Relaxed structures: Pm-3m NiAl(110) on P63mc BeO(10-10)

6 cells of NiAl(110) on 6 of BeO(10-10), with [1-10] along [1-210]; the film is strained by +1.9% and −0.2% in the plane and −0.6% along its normal. The learned potential PET-MAD placed the film on the substrate, for up to three pairs of terminations. DFT then relaxed up to 6 Å on each side of the interface, with the rest of the substrate held and the rest of the film rigid, and the same atoms of each slab alone.

The strained slab of Pm-3m NiAl(110) alone (36 Al and 36 Ni atoms), relaxed in r2SCAN+rVV10:
72
Lattice="8.0661 0 0 0 8.7324 0 0 0 24" pbc="T T F"
Al 0.671 1.112 6.905
Al 4.704 1.112 6.905
Al 0.671 4.023 6.905
Al 4.705 4.023 6.905
Al 0.671 6.934 6.905
Al 4.705 6.934 6.905
Ni 2.688 2.568 7.097
Ni 6.721 2.567 7.097
Ni 2.688 5.478 7.097
Ni 6.721 5.479 7.097
Ni 2.688 8.389 7.097
Ni 6.721 8.389 7.097
Al 2.688 1.112 8.979
Al 6.721 1.112 8.979
Ni 0.672 2.568 9.006
Ni 4.705 2.568 9.006
Al 2.688 4.023 8.979
Al 6.721 4.023 8.979
Ni 0.672 5.479 9.006
Ni 4.705 5.479 9.006
Al 2.688 6.934 8.979
Al 6.721 6.934 8.979
Ni 0.672 8.389 9.006
Ni 4.705 8.389 9.006
Al 0.672 1.112 10.991
Al 4.705 1.112 10.991
Ni 2.688 2.568 10.975
Ni 6.721 2.568 10.975
Al 0.672 4.023 10.991
Al 4.705 4.023 10.991
Ni 2.688 5.479 10.975
Ni 6.721 5.478 10.975
Al 0.672 6.934 10.991
Al 4.705 6.934 10.991
Ni 2.688 8.389 10.975
Ni 6.721 8.389 10.975
Al 2.688 1.113 12.996
Al 6.721 1.113 12.996
Ni 0.672 2.567 13.004
Ni 4.705 2.567 13.004
Al 2.688 4.023 12.996
Al 6.721 4.023 12.996
Ni 0.672 5.478 13.004
Ni 4.705 5.478 13.004
Al 2.688 6.934 12.996
Al 6.721 6.934 12.996
Ni 0.672 8.389 13.004
Ni 4.705 8.389 13.004
Al 0.672 1.113 15.011
Al 4.705 1.113 15.011
Ni 2.689 2.567 14.956
Ni 6.722 2.567 14.956
Al 0.672 4.024 15.011
Al 4.705 4.024 15.011
Ni 2.689 5.478 14.956
Ni 6.722 5.478 14.956
Al 0.672 6.935 15.011
Al 4.705 6.935 15.011
Ni 2.689 8.389 14.956
Ni 6.722 8.389 14.956
Ni 0.672 2.568 16.913
Ni 4.705 2.568 16.913
Ni 0.672 5.479 16.913
Ni 4.705 5.479 16.913
Ni 0.672 8.39 16.913
Ni 4.705 8.39 16.913
Al 2.689 1.113 17.052
Al 6.722 1.113 17.052
Al 2.689 4.024 17.052
Al 6.722 4.024 17.052
Al 2.689 6.935 17.052
Al 6.722 6.935 17.052
